Relaxed crystal structures

CsOsO4 (I41/a), relaxed in r2SCAN:
{"group": "I4_1/a", "origin": 2, "cell": {"a": 6.105, "c": 13.787}, "sites": [["Os", "4a", 0, 0.25, 0.125], ["Cs", "4b", 0, 0.25, 0.625], ["O", "16f", 0.1057, 0.0469, 0.2008]]}

Ca3OsO6 (P21/c), relaxed in r2SCAN:
{"group": "P2_1/n", "cell": {"a": 5.529, "b": 5.796, "c": 7.947, "beta": 90.36}, "sites": [["Os", "2a", 0, 0, 0], ["Ca", "2d", 0, 0, 0.5], ["Ca", "4e", 0.52, 0.9386, 0.2446], ["O", "4e", 0.115, 0.0484, 0.2255], ["O", "4e", 0.7164, 0.1808, 0.0564], ["O", "4e", 0.1668, 0.2744, 0.9317]]}

Cs3OsO6 (P63/mmc), relaxed in r2SCAN:
{"group": "P6_3/mmc", "cell": {"a": 9.014, "c": 6.694}, "sites": [["Cs", "6h", 0.1648, 0.3296, 0.25], ["Os", "2d", "1/3", "2/3", 0.75], ["O", "2a", 0, 0, 0], ["O", "4f", "1/3", "2/3", 0.481], ["O", "6h", 0.2197, 0.4394, 0.75]]}

Cs9Os4O21 (P1), relaxed in r2SCAN:
{"group": "P1", "cell": {"a": 8.038, "b": 11.814, "c": 10.038, "alpha": 59.65, "beta": 74.79, "gamma": 75.76}, "sites": [["O", "1a", 0, 0, 0], ["Cs", "1a", 0.2652, 0.9724, 0.5093], ["Cs", "1a", 0.8848, 0.0778, 0.2727], ["Cs", "1a", 0.8067, 0.1108, 0.7518], ["Cs", "1a", 0.8219, 0.7624, 0.2761], ["Cs", "1a", 1.1001, 0.6302, 0.9161], ["Cs", "1a", 0.32, -0.0943, 0.0566], ["Cs", "1a", 0.1467, 0.2885, 0.7774], ["Cs", "1a", 0.5394, 0.4475, 0.2396], ["Cs", "1a", 0.6347, 0.5217, 0.7157], ["Os", "1a", 0.6572, 0.8271, 0.7321], ["Os", "1a", 0.9965, 0.3829, 0.3702], ["Os", "1a", 0.2488, 0.6452, 0.4717], ["Os", "1a", 0.4764, 0.1939, 0.08], ["O", "1a", 0.6822, 0.8385, 0.5464], ["O", "1a", 0.7275, 0.6745, 0.8884], ["O", "1a", 0.554, 0.9703, 0.7511], ["O", "1a", 0.8668, 0.879, 0.6903], ["O", "1a", 0.4453, 0.772, 0.7902], ["O", "1a", 0.9316, 0.4514, 0.5011], ["O", "1a", 1.1175, 0.2434, 0.5127], ["O", "1a", 0.4183, 0.7198, 0.4672], ["O", "1a", 0.8721, 0.526, 0.2329], ["O", "1a", 0.8622, 0.2771, 0.3852], ["O", "1a", 0.0926, 0.5828, 0.6425], ["O", "1a", 0.3761, 0.3419, 0.9373], ["O", "1a", 0.2363, 0.6368, 0.3034], ["O", "1a", 0.3874, 0.4875, 0.5383], ["O", "1a", 0.1183, 0.8063, 0.3974], ["O", "1a", 0.1841, 0.4153, 0.2275], ["O", "1a", 0.6829, 0.2591, -0.0081], ["O", "1a", 0.2712, 0.1288, 0.1529], ["O", "1a", 0.4878, 0.1785, 0.2609], ["O", "1a", 0.573, 0.0544, 1.0505]]}

Cs2OsO5 (Fmm2), no spin, relaxed in r2SCAN:
{"group": "Fmm2", "cell": {"a": 10.194, "b": 8.825, "c": 8.611}, "sites": [["Cs", "8b", 0.25, 0.25, 0.24], ["Os", "4a", 0, 0, -0.0072], ["O", "4a", 0, 0, 0.1961], ["O", "8d", 0.1781, 0, 0.9834], ["O", "8c", 0, 0.1777, 0.8976]]}

Cs2NaOsO6 (P1), relaxed in r2SCAN:
{"group": "P1", "cell": {"a": 6.34, "b": 6.306, "c": 10.804, "alpha": 107.62, "beta": 106.25, "gamma": 59.62}, "sites": [["Cs", "1a", 0.128, 0.128, 0.384], ["Cs", "1a", 0.8644, 0.8767, 0.6178], ["Cs", "1a", 0.2614, 0.2737, 0.8377], ["Cs", "1a", 0.7152, 0.7206, 0.1604], ["Na", "1a", 0.3967, 0.4085, 0.1984], ["Na", "1a", 0.5915, 0.5856, 0.7986], ["Os", "1a", 0.9757, 0.9862, 0.9956], ["Os", "1a", 0.5053, 0.5033, 0.4907], ["O", "1a", 0.1839, 0.1719, 0.1053], ["O", "1a", 0.8154, 0.8155, 0.8936], ["O", "1a", 0.7727, 0.1831, 0.1178], ["O", "1a", 0.2439, 0.8494, 0.9123], ["O", "1a", 0.1581, 0.7569, 0.1019], ["O", "1a", 0.8162, 0.2367, 0.9026], ["O", "1a", 0.3773, 0.4106, 0.6156], ["O", "1a", 0.6037, 0.6087, 0.3927], ["O", "1a", 0.3775, 0.788, 0.6157], ["O", "1a", 0.5942, 0.1843, 0.4038], ["O", "1a", 0.7938, 0.401, 0.6045], ["O", "1a", 0.1974, 0.5965, 0.3947]]}

Cs2KOsO6 (Pmm2), no spin, relaxed in r2SCAN:
{"group": "Pmm2", "cell": {"a": 6.366, "b": 9.165, "c": 6.399}, "sites": [["Os", "1a", 0, 0, 0], ["Os", "1d", 0.5, 0.5, 0.4692], ["K", "1b", 0, 0.5, -0.01], ["K", "1c", 0.5, 0, 0.5024], ["Cs", "2h", 0.5, 0.2168, 0.0026], ["Cs", "2g", 0, 0.2193, 0.4972], ["O", "2g", 0, 0.2025, -0.0012], ["O", "2e", 0.2053, 0, 0.2074], ["O", "2e", 0.2067, 0, 0.7948], ["O", "2h", 0.5, 0.3068, 0.5052], ["O", "2f", 0.3833, 0.5, 0.7652], ["O", "2f", 0.2726, 0.5, 0.3145]]}
